Trigonal Ti3S2Te4 from first principles

This crystal was modelled from Hf3S2Te4 (P3m1; itself a constructed crystal) by replacing Hf by Ti.

The geometry is from r2SCAN+D3(BJ) (VASP, 500 eV cutoff) under symmetry constraints. Single-point runs followed with the hybrid HSE06+D3(BJ) (VASP). Values from rev-vdW-DF2 (VASP) follow a separate relaxation.

Computing times, on virtual CPUs of a shared Intel Xeon server
Method | k-points | One run
r2SCAN+D3(BJ) (VASP) | 10×10×2 | not given
r2SCAN+D3(BJ) (GPAW) | 10×10×2 | 10 min on 8 CPUs
rev-vdW-DF2 (VASP) | 10×10×2 | not given
MS-PBEl (VASP) | 10×10×2 | not given
r2SCAN+rVV10 (VASP) | 10×10×2 | not given
HSE06+D3(BJ) (VASP) | 10×10×2 | not given
One run is the wall time to compute the 9-atom cell from scratch, at fixed geometry with those k-points, plus any analysis of its bands, orbitals and charges, which differs between methods. HSE06+D3(BJ) (VASP) takes its exact exchange from every second k-point along each axis.

The formation energy's elemental references include the S8 molecule. HSE06+D3(BJ) tends to make a metal's bands too wide and its moments too large, so a GGA is often nearer to measurement. The density of states is a broadened average over interpolated bands, and can be 20% or more from the value at the Fermi level itself.

Formation energy (eV/atom): r2SCAN+D3(BJ) gives −1.078, rev-vdW-DF2 gives −0.972
Volume per atom (Å³): r2SCAN+D3(BJ) gives 24.55, rev-vdW-DF2 gives 24.23
Density of states at E_F (states/eV per atom): r2SCAN+D3(BJ) gives 0.40, HSE06+D3(BJ) gives 0.21, rev-vdW-DF2 gives 0.49

It has no band gap in r2SCAN+D3(BJ), and the states at the Fermi level are mainly Ti d. It has none in HSE06+D3(BJ) either.

{"space_group": "P3m1 (No. 156)", "abc_angstrom": [3.637, 3.637, 19.289], "angles": [90, 90, 120], "sites": [["S", "1c", 0.6667, 0.3333, 0.0566], ["S", "1c", 0.6667, 0.3333, 0.7345], ["Te", "1b", 0.3333, 0.6667, 0.2181], ["Te", "1b", 0.3333, 0.6667, 0.577], ["Te", "1b", 0.3333, 0.6667, 0.899], ["Te", "1c", 0.6667, 0.3333, 0.4008], ["Ti", "1a", 0, 0, 0.9946], ["Ti", "1a", 0, 0, 0.3095], ["Ti", "1a", 0, 0, 0.6725]]}